Relaxed structures from a DFT study of an ordered monolayer of the thiol C11H24OS (R-SH → RS* + ½ H2, R = 11-hydroxyundecyl) on bare Mo(110)

They can include metastable forms, forms that only their symmetry keeps from distorting, and reference structures, such as a clean host or a free molecule. Many lattices were held, and may come from another functional. Learned potentials proposed many of the starting structures, and made any amorphous part.

A slab (11 C, 23 H, 12 Mo, 1 O and 1 S atoms), relaxed in rev-vdW-DF2 with the first 6 atoms held:
48
Lattice="0.9076 5.1342 0 -3.6304 2.5671 0 0 0 42" pbc="T T F"
Mo -1.815 1.284 1
Mo -2.723 3.851 1
Mo 0 3.851 1
Mo 0 0 3.223
Mo -0.908 2.567 3.223
Mo -1.815 5.134 3.223
Mo -2.733 3.843 5.438
Mo 0 3.86 5.447
Mo -0.907 6.416 5.457
Mo -0.003 0.007 7.624
Mo -0.912 2.58 7.623
Mo -1.823 5.145 7.624
S -0.499 6.103 9.447
H -2.586 7.495 10.932
H -1.093 3.653 11.07
C 0.09 5.451 11.109
H -0.626 1.211 11.726
C -0.973 4.547 11.713
H -1.95 5.067 11.691
H -1.889 2.361 13.212
H 0.317 3.593 13.179
C -0.646 4.139 13.153
C -1.737 3.286 13.803
H -2.7 3.83 13.756
H -0.488 5.05 13.764
H -0.466 2.384 15.308
C -1.433 2.923 15.256
H -1.755 6.276 15.34
H -1.286 3.852 15.841
C -2.521 2.077 15.917
H -3.489 2.612 15.858
H -1.253 1.198 17.437
C -2.222 1.732 17.376
H -2.532 5.08 17.461
H -2.082 2.668 17.952
H 0.257 3.981 17.964
C -2.402 6.019 18.036
H -3.31 3.866 19.529
C -2.115 5.682 19.5
H -1.131 5.183 19.58
H -0.543 2.741 20.082
C -3.195 4.794 20.119
H -2.026 6.616 20.088
H -1.948 3.846 21.613
C -2.892 4.42 21.557
O -0.361 1.059 22.059
H -2.767 5.336 22.169
H -0.06 0.599 22.863

A slab (11 C, 23 H, 12 Mo, 1 O and 1 S atoms), relaxed in rev-vdW-DF2 with the first 6 atoms held:
48
Lattice="0.9076 5.1342 0 -3.6304 2.5671 0 0 0 42" pbc="T T F"
Mo -1.815 1.284 1
Mo -2.723 3.851 1
Mo 0 3.851 1
Mo 0 0 3.223
Mo -0.908 2.567 3.223
Mo -1.815 5.134 3.223
Mo -2.728 3.839 5.438
Mo -1.814 1.286 5.455
Mo 0.004 3.847 5.452
Mo -3.617 2.578 7.616
Mo -0.893 2.571 7.63
Mo -1.795 5.137 7.622
S -1.412 6.678 9.479
H 0.085 4.233 10.584
C -2.52 6.864 10.986
H -3.262 2.742 11.392
H -2.199 4.793 11.447
C -2.242 5.757 11.99
H -1.245 5.903 12.45
H -0.668 2.92 12.592
C 0.311 3.104 13.076
H -2.925 3.604 13.588
H 0.217 4.079 13.592
C -3.046 4.575 14.107
H -2.076 4.771 14.604
H -1.481 1.675 14.663
C -0.515 1.884 15.163
H -0.648 2.86 15.671
H 0.802 4.961 15.704
C -0.242 0.803 16.21
H -2.908 3.582 16.713
H -1.403 5.606 16.755
C -0.439 5.815 17.26
H -1.481 1.658 17.764
H -0.05 3.756 17.797
C -0.17 4.733 18.305
H 0.8 4.931 18.801
H -2.243 4.466 18.859
C -1.269 4.621 19.363
H -0.94 2.525 19.818
H -1.354 5.579 19.911
C -1.028 3.486 20.359
H -3.123 3.269 20.875
H -0.067 3.638 20.885
C -2.143 3.363 21.381
H -2.185 4.27 22.013
O -1.887 2.193 22.188
H -2.595 2.128 22.855

A slab (11 C, 23 H, 12 Mo, 1 O and 1 S atoms), relaxed in rev-vdW-DF2 with the first 6 atoms held:
48
Lattice="0.9076 5.1342 0 -3.6304 2.5671 0 0 0 42" pbc="T T F"
Mo -1.815 1.284 1
Mo -2.723 3.851 1
Mo 0 3.851 1
Mo 0 0 3.223
Mo -0.908 2.567 3.223
Mo -1.815 5.134 3.223
Mo -1.814 1.294 5.447
Mo -0.01 3.843 5.438
Mo -2.721 3.849 5.456
Mo -0.007 0.011 7.623
Mo -0.909 2.573 7.628
Mo -1.818 5.148 7.621
S -2.317 3.544 9.444
H -0.783 2.385 10.948
C -1.738 2.91 11.116
H -2.023 6.254 11.076
C -2.804 2.01 11.722
H -1.55 3.809 11.726
H 0.76 5.104 11.704
H -2.816 4.957 13.215
H -0.604 6.18 13.179
C -1.565 6.73 13.159
H -2.308 2.503 13.773
H 0.012 3.86 13.771
C -2.656 5.878 13.81
H 0.049 1.16 15.341
H -1.381 4.963 15.304
C -2.346 5.506 15.26
H -2.194 6.431 15.849
C 0.195 2.093 15.921
H -0.771 2.632 15.866
H -2.166 3.773 17.435
C -3.133 4.311 17.378
H 0.182 5.096 17.463
C -0.592 0.899 18.039
H -1.562 1.431 17.971
H -2.988 5.245 17.956
C -0.302 0.559 19.502
H -0.577 3.869 19.525
H -2.945 2.631 19.58
H -0.218 1.49 20.093
C -0.469 4.796 20.118
H -1.45 5.303 20.083
C -0.163 4.417 21.555
H -2.841 6.423 21.609
O -1.252 3.604 22.049
H -0.052 5.33 22.174
H -0.952 3.155 22.859

A slab (22 C, 46 H, 28 Mo, 2 O and 2 S atoms), relaxed in rev-vdW-DF2 with the first 14 atoms held:
100
Lattice="-9.076 2.5671 0 -0.9076 -5.1342 0 0 0 42" pbc="T T F"
Mo -2.723 -3.851 1
Mo -9.076 -1.284 1
Mo -6.353 -1.284 1
Mo -3.63 -1.284 1
Mo -0.908 -1.284 1
Mo -7.261 1.283 1
Mo -4.538 1.284 1
Mo -7.261 -2.567 3.223
Mo -4.538 -2.567 3.223
Mo -1.815 -2.567 3.223
Mo -8.168 0 3.223
Mo -5.446 0 3.223
Mo -2.723 0 3.223
Mo 0 0 3.223
Mo -9.091 -1.297 5.439
Mo -6.349 -1.257 5.437
Mo -3.632 -1.304 5.449
Mo -0.894 -1.276 5.441
Mo -2.727 -3.857 5.459
Mo -5.447 -3.848 5.474
Mo -7.257 1.286 5.455
Mo -7.26 -2.559 7.625
Mo -1.792 -2.551 7.635
Mo -4.576 -2.542 7.644
Mo -8.203 -0.024 7.631
Mo -2.728 -0.012 7.64
Mo -0.002 -0.003 7.601
Mo -5.41 -0.039 7.657
S -3.111 -3.536 9.407
S -6.88 1.008 9.38
H -3.764 -1.929 11.042
C -3.525 -3.002 11.141
H -5.977 -1.079 11.065
C -6.619 0.971 11.218
H -4.437 -3.562 11.404
H -5.68 1.528 11.361
H -1.455 -2.838 11.713
H -0.952 -0.174 11.678
H -7.443 1.558 11.659
C -6.529 -0.44 11.782
H -7.542 -0.878 11.866
C -2.396 -3.247 12.129
C -2.205 -4.708 12.542
H -2.28 0.003 12.836
H -2.615 -2.649 13.036
H -5.348 -2.549 13.038
H -4.786 -0.051 12.987
C -5.812 -0.444 13.136
H -9.304 -1.918 13.405
H -8.907 0.754 13.547
C -1.233 -4.837 13.718
C -5.72 -1.824 13.784
H -6.304 0.264 13.831
H -6.731 -2.176 14.065
C -0.211 -1.106 14.311
H -1.554 -4.141 14.519
H -1.223 -1.47 14.58
H -3.811 -1.442 14.722
H -4.221 -3.931 14.763
C -4.798 -1.861 15.003
H -7.381 1.779 15.286
H -7.907 -0.694 15.422
C -4.604 -3.268 15.564
C -8.393 1.413 15.55
H -5.192 -1.194 15.793
H -5.589 -3.689 15.852
C -8.275 0.025 16.179
H -8.778 2.127 16.305
H -2.67 -2.921 16.471
H -9.282 -0.337 16.469
H -2.159 -0.259 16.527
C -3.659 -3.327 16.763
H -6.349 0.363 17.094
H -6.898 -2.112 17.264
C -2.579 0.394 17.318
C -7.351 -0.001 17.396
H -4.031 -2.657 17.561
H -3.576 -0.029 17.553
C -7.213 -1.382 18.035
H -1.085 -1.737 18.24
H -7.716 0.717 18.155
H -1.616 -4.366 18.342
H -8.202 -1.716 18.399
C -1.696 0.318 18.564
H -5.231 -1.015 18.841
H -5.719 -3.501 18.971
C -1.503 -1.118 19.054
C -6.209 -1.399 19.19
H -2.485 -1.558 19.315
H -3.054 -4.201 19.367
C -5.996 -2.791 19.768
H -6.558 -0.717 19.988
H -8.675 1.807 20.036
H -6.93 -3.166 20.232
C -0.578 -1.22 20.259
O -9.356 -0.014 20.62
O -4.907 -2.848 20.71
H -1.125 -3.031 20.812
H -1.009 -0.675 21.123
H -5.105 -2.228 21.436

A slab (22 C, 46 H, 28 Mo, 2 O and 2 S atoms), relaxed in rev-vdW-DF2 with the first 14 atoms held:
100
Lattice="4.538 10.2683 0 -3.6304 2.5671 0 0 0 42" pbc="T T F"
Mo -1.815 1.284 1
Mo -2.723 3.851 1
Mo 0 3.851 1
Mo -0.908 6.418 1
Mo 1.815 6.418 1
Mo 0.908 8.985 1
Mo 3.63 8.985 1
Mo 0 0 3.223
Mo -0.908 2.567 3.223
Mo -1.815 5.134 3.223
Mo 0.908 5.134 3.223
Mo 0 7.701 3.223
Mo 2.723 7.701 3.223
Mo 1.815 10.268 3.223
Mo 1.812 6.429 5.378
Mo 2.708 11.527 5.435
Mo -0.003 3.845 5.463
Mo -2.709 3.879 5.46
Mo -0.909 6.418 5.498
Mo 0.905 8.977 5.476
Mo 3.64 8.987 5.452
Mo -0.011 0.018 7.618
Mo -0.925 2.542 7.589
Mo 0.929 5.178 7.59
Mo 0.012 7.695 7.593
Mo 2.694 7.698 7.607
Mo 1.805 10.26 7.676
Mo -1.821 5.15 7.807
S 0.081 3.824 9.369
S 0.328 11.264 9.413
H 1.214 8.672 10.703
H -0.504 8.922 11.023
H -2.81 4.201 11.114
C 0.266 3.711 11.226
C 0.687 10.716 11.167
H -0.897 1.909 11.381
H 1.269 4.119 11.438
C 0.509 9.219 11.359
H 1.72 11.042 11.372
C 0.108 2.27 11.676
H -0.493 4.382 11.663
H 3.631 8.727 11.808
H 1.304 6.767 12.478
H -0.42 6.989 12.8
C 0.724 8.829 12.824
H -2.758 2.575 13.02
C 0.588 7.333 13.106
H 1.73 9.163 13.15
C 0.314 2.087 13.181
H 3.69 10.541 13.319
H -2.309 5.019 13.465
H 0.009 9.384 13.462
C 0.163 0.627 13.603
H -0.405 2.715 13.741
H 1.406 4.94 14.328
H -0.317 5.166 14.649
C 0.817 7.009 14.583
C 0.69 5.528 14.935
H 1.823 7.367 14.88
H 1.849 11.131 14.86
C -3.248 2.94 15.093
H 0.103 7.592 15.198
H 3.76 8.819 15.171
H -2.239 3.293 15.382
C 1.141 11.733 15.464
H -0.331 0.978 15.684
H -2.138 5.742 16.192
C 0.926 5.251 16.42
H -0.224 3.422 16.525
H 1.937 5.608 16.701
H 1.906 9.362 16.674
C 0.79 3.778 16.799
C 1.365 11.441 16.947
H 0.218 5.852 17.022
H 0.188 9.629 16.987
H 2.377 11.778 17.243
C 1.203 9.961 17.286
H 0.663 12.039 17.557
H -2.08 3.98 18.029
C 1.037 3.506 18.283
H -0.158 1.698 18.417
H 1.887 7.541 18.447
C 0.871 2.03 18.644
H -1.572 6.407 18.552
H 0.174 7.863 18.786
C 1.421 9.637 18.765
H 0.354 4.127 18.892
C 1.204 8.153 19.064
H 2.444 9.939 19.063
H 0.735 10.252 19.378
C -2.473 4.315 20.106
O -2.61 2.894 20.32
H -1.449 4.651 20.365
C 1.425 7.801 20.521
H 0.442 2.306 20.744
O 1.227 6.379 20.672
H 2.452 8.082 20.829
H -2.358 2.69 21.238
H 0.711 8.36 21.159
H 1.444 6.129 21.588

A slab (22 C, 46 H, 28 Mo, 2 O and 2 S atoms), relaxed in rev-vdW-DF2 with the first 14 atoms held:
100
Lattice="-9.076 2.5671 0 -0.9076 -5.1342 0 0 0 42" pbc="T T F"
Mo -2.723 -3.851 1
Mo -9.076 -1.284 1
Mo -6.353 -1.284 1
Mo -3.63 -1.284 1
Mo -0.908 -1.284 1
Mo -7.261 1.283 1
Mo -4.538 1.284 1
Mo -7.261 -2.567 3.223
Mo -4.538 -2.567 3.223
Mo -1.815 -2.567 3.223
Mo -8.168 0 3.223
Mo -5.446 0 3.223
Mo -2.723 0 3.223
Mo 0 0 3.223
Mo -2.704 -3.828 5.431
Mo -3.635 -1.285 5.443
Mo -0.919 -1.284 5.44
Mo -4.551 1.25 5.431
Mo -9.073 -1.275 5.47
Mo -6.351 -1.292 5.474
Mo -7.266 1.289 5.471
Mo -0.919 -5.123 7.643
Mo -4.543 -2.575 7.605
Mo -1.818 -2.547 7.607
Mo -8.174 -0.001 7.646
Mo -2.675 0.039 7.611
Mo -7.221 -2.602 7.652
Mo -5.481 0.036 7.661
S -3.912 -1.058 9.359
S -8.654 -1.745 9.487
H -1.588 -2.041 10.676
H -6.356 -3.096 10.782
H -7.887 1.411 10.798
C -8.445 -2.714 11.074
C -3.631 -1.497 11.147
H -4.115 -2.48 11.242
C -2.154 -1.571 11.506
C -7.021 -2.74 11.594
H -1.737 -0.551 11.614
H -9.149 -2.274 11.801
H -6.69 -1.714 11.848
H -4.182 -0.765 11.758
H -8.899 -0.113 12.515
H -6.281 0.449 12.513
H -4.761 -3.96 12.632
H -2.269 -3.435 12.576
C -1.956 -2.393 12.785
C -5.989 1.474 12.813
C -0.526 -2.4 13.324
C -5.494 -3.691 13.417
H -2.639 -2.03 13.577
H -9.316 1.193 13.629
H -6.715 1.778 13.591
H -5.213 -2.672 13.75
H -9.71 -1.812 14.184
H -4.73 -0.548 14.244
H -7.299 -1.064 14.326
H -2.31 0.179 14.367
C -9.438 -0.787 14.508
C -4.445 0.468 14.583
C -8.036 -0.811 15.113
C -3.034 0.427 15.167
H -1.096 -3.089 15.295
H -5.168 0.731 15.379
H -3.662 -3.694 15.518
H -7.767 0.206 15.46
H -8.16 -2.814 15.919
H -3.139 -1.583 15.953
H -5.76 -2.056 16.103
H -0.741 -0.811 16.127
C -7.898 -1.797 16.274
C -2.884 -0.568 16.315
C -6.501 -1.823 16.892
C -1.481 -0.59 16.92
H -8.643 -1.553 17.055
H -3.626 -0.338 17.103
H -2.131 -4.707 17.282
H -6.246 -0.811 17.262
H -1.569 -2.606 17.679
H -5.736 1.302 17.697
H -4.225 -3.119 17.766
H -8.248 0.727 17.851
C -6.349 -2.822 18.04
C -1.319 -1.596 18.06
C -4.923 -2.866 18.589
C -8.983 0.958 18.644
H -7.05 -2.562 18.854
H -2.054 -1.388 18.861
H -4.629 -1.864 18.951
H -8.721 1.961 19.027
H -2.81 -4.187 19.428
H -9.102 -1.059 19.415
H -4.171 0.26 19.401
C -4.732 -3.87 19.718
C -8.818 -0.046 19.769
O -3.372 -3.926 20.182
O -7.436 -0.032 20.175
H -5.33 -3.586 20.598
H -9.482 0.211 20.615
H -7.332 -0.615 20.948

A slab (11 C, 23 H, 16 Mo, 1 O and 1 S atoms), relaxed in rev-vdW-DF2 with the first 8 atoms held:
52
Lattice="-5.4456 0 0 -0.9076 -5.1342 0 0 0 42" pbc="T T F"
Mo -5.446 -3.851 1
Mo -2.723 -3.851 1
Mo -3.63 -1.284 1
Mo -0.908 -1.284 1
Mo -4.538 -2.567 3.223
Mo -1.815 -2.567 3.223
Mo -2.723 0 3.223
Mo 0 0 3.223
Mo -5.453 -3.883 5.434
Mo -2.701 -3.828 5.44
Mo -3.634 -1.277 5.45
Mo -0.909 -1.283 5.478
Mo -3.584 -5.126 7.643
Mo -4.539 -2.576 7.6
Mo -1.768 -2.601 7.632
Mo -0.967 -5.091 7.685
S -4.004 -1.046 9.363
H -3.11 -3.335 10.706
H -1.874 -2.16 11.176
C -3.891 -1.391 11.189
C -2.894 -2.516 11.423
H -4.913 -1.674 11.489
H -3.614 -0.445 11.684
H -2.165 -5.012 12.271
C -2.933 -3.072 12.847
H -0.928 -3.896 12.854
C -1.965 -4.241 13.042
H -3.963 -3.412 13.077
H -2.708 -2.275 13.581
H -0.373 -1.672 13.878
C -2.059 -4.865 14.434
H -4.596 -0.559 14.502
H -2.191 -0.074 14.606
C -0.194 -0.901 14.654
H -1.871 -4.088 15.2
H -4.979 -3.468 15.461
C -0.324 -1.539 16.038
H -3.768 -2.363 16.118
H -1.366 -1.884 16.19
C -4.812 -2.71 16.251
H -0.154 -0.775 16.819
H -3.232 -0.155 16.993
C -4.947 -3.374 17.621
H -2.938 -4.186 17.687
C -3.978 -4.544 17.793
H -5.989 -3.724 17.758
H -4.77 -2.621 18.41
C -3.218 -0.105 19.132
O -2.284 -1.205 19.171
H -4.256 -0.472 19.256
H -3.917 -4.527 19.957
H -2.416 -1.695 20.003

A slab (11 C, 23 H, 16 Mo, 1 O and 1 S atoms), relaxed in rev-vdW-DF2 with the first 8 atoms held:
52
Lattice="3.6304 5.1342 0 -3.6304 2.5671 0 0 0 42" pbc="T T F"
Mo -1.815 1.284 1
Mo 0.908 1.284 1
Mo 0 3.851 1
Mo 2.723 3.851 1
Mo 0 0 3.223
Mo -0.908 2.567 3.223
Mo 1.815 2.567 3.223
Mo 0.908 5.134 3.223
Mo -0.007 3.861 5.409
Mo -1.806 1.278 5.459
Mo 0.91 1.289 5.472
Mo 2.719 3.845 5.473
Mo -0.003 0.002 7.645
Mo -0.925 2.592 7.631
Mo -1.788 5.109 7.583
Mo 0.878 5.14 7.636
S -1.382 1.008 9.44
H -2.269 4.035 10.492
H -0.221 7.277 11.02
C -0.536 0.631 11.077
C 0.625 1.582 11.314
H 0.265 2.627 11.259
H 2.31 5.865 11.847
H -0.428 4.816 12.128
H -1.932 2.864 12.694
C -2.32 3.901 12.659
H 2.058 3.348 12.913
C -1.179 4.88 12.942
H 0.563 1.403 13.474
H 1.369 5.602 13.839
H -0.093 3.601 14.311
C -0.508 4.628 14.292
C 0.594 5.629 14.631
H 0.178 6.655 14.612
H -1.279 4.655 15.088
H -0.509 1.209 15.484
H 1.676 4.348 16
C 1.257 5.373 15.986
C -1.263 1.242 16.295
H -1.677 2.269 16.277
H 0.493 5.402 16.787
H 1.3 1.933 17.02
C -0.556 1.005 17.631
H 3.475 5.107 17.654
H 0.185 3.035 17.848
C 0.583 2.002 17.858
H -1.293 1.071 18.456
H -1.892 3.313 19.197
C -2.281 4.343 19.154
H 2.2 3.547 19.315
O -1.121 5.19 19.259
H 0.686 1.918 20.03

A slab (11 C, 23 H, 16 Mo, 1 O and 1 S atoms), relaxed in rev-vdW-DF2 with the first 8 atoms held:
52
Lattice="-5.4456 0 0 -0.9076 -5.1342 0 0 0 42" pbc="T T F"
Mo -5.446 -3.851 1
Mo -2.723 -3.851 1
Mo -3.63 -1.284 1
Mo -0.908 -1.284 1
Mo -4.538 -2.567 3.223
Mo -1.815 -2.567 3.223
Mo -2.723 0 3.223
Mo 0 0 3.223
Mo -5.442 -3.857 5.448
Mo -3.624 -1.255 5.441
Mo -0.933 -1.311 5.436
Mo -2.726 -3.854 5.477
Mo -4.529 -2.553 7.606
Mo -1.858 -2.535 7.632
Mo -0.051 0 7.625
Mo -2.67 -0.043 7.691
S -5.123 -4.085 9.361
H -0.755 -0.365 10.675
C -5.549 -4.109 11.184
H -0.637 -3.157 11.333
C -0.071 -0.171 11.527
H -4.891 -1.076 11.63
H -4.595 -4.081 11.735
H -2.463 -1.327 12.218
H -2.417 -4.151 12.644
C -1.815 -5.07 12.788
C -1.842 -1.103 13.11
H -1.241 -2.013 13.299
H -1.16 -4.87 13.659
H -4.323 -2.219 13.774
H -4.255 -5.062 14.127
C -2.746 -0.838 14.314
C -3.677 -2.003 14.649
H -3.074 -2.917 14.811
H -2.118 -0.61 15.199
H -0.694 -3.107 15.323
H -5.156 -0.836 15.713
C -4.554 -1.749 15.876
C -5.488 -2.915 16.199
H -4.886 -3.837 16.32
H -2.524 -3.986 16.762
H -3.907 -1.54 16.751
H -1.502 -1.769 17.327
C -0.922 -2.704 17.434
C -1.884 -3.873 17.659
H -1.323 -4.821 17.756
H -4.451 -4.605 18.315
H -5.734 -2.558 18.33
C -2.782 -3.718 18.882
H -3.279 -2.729 18.878
O -3.752 -4.78 18.972
H -2.188 -3.78 19.807
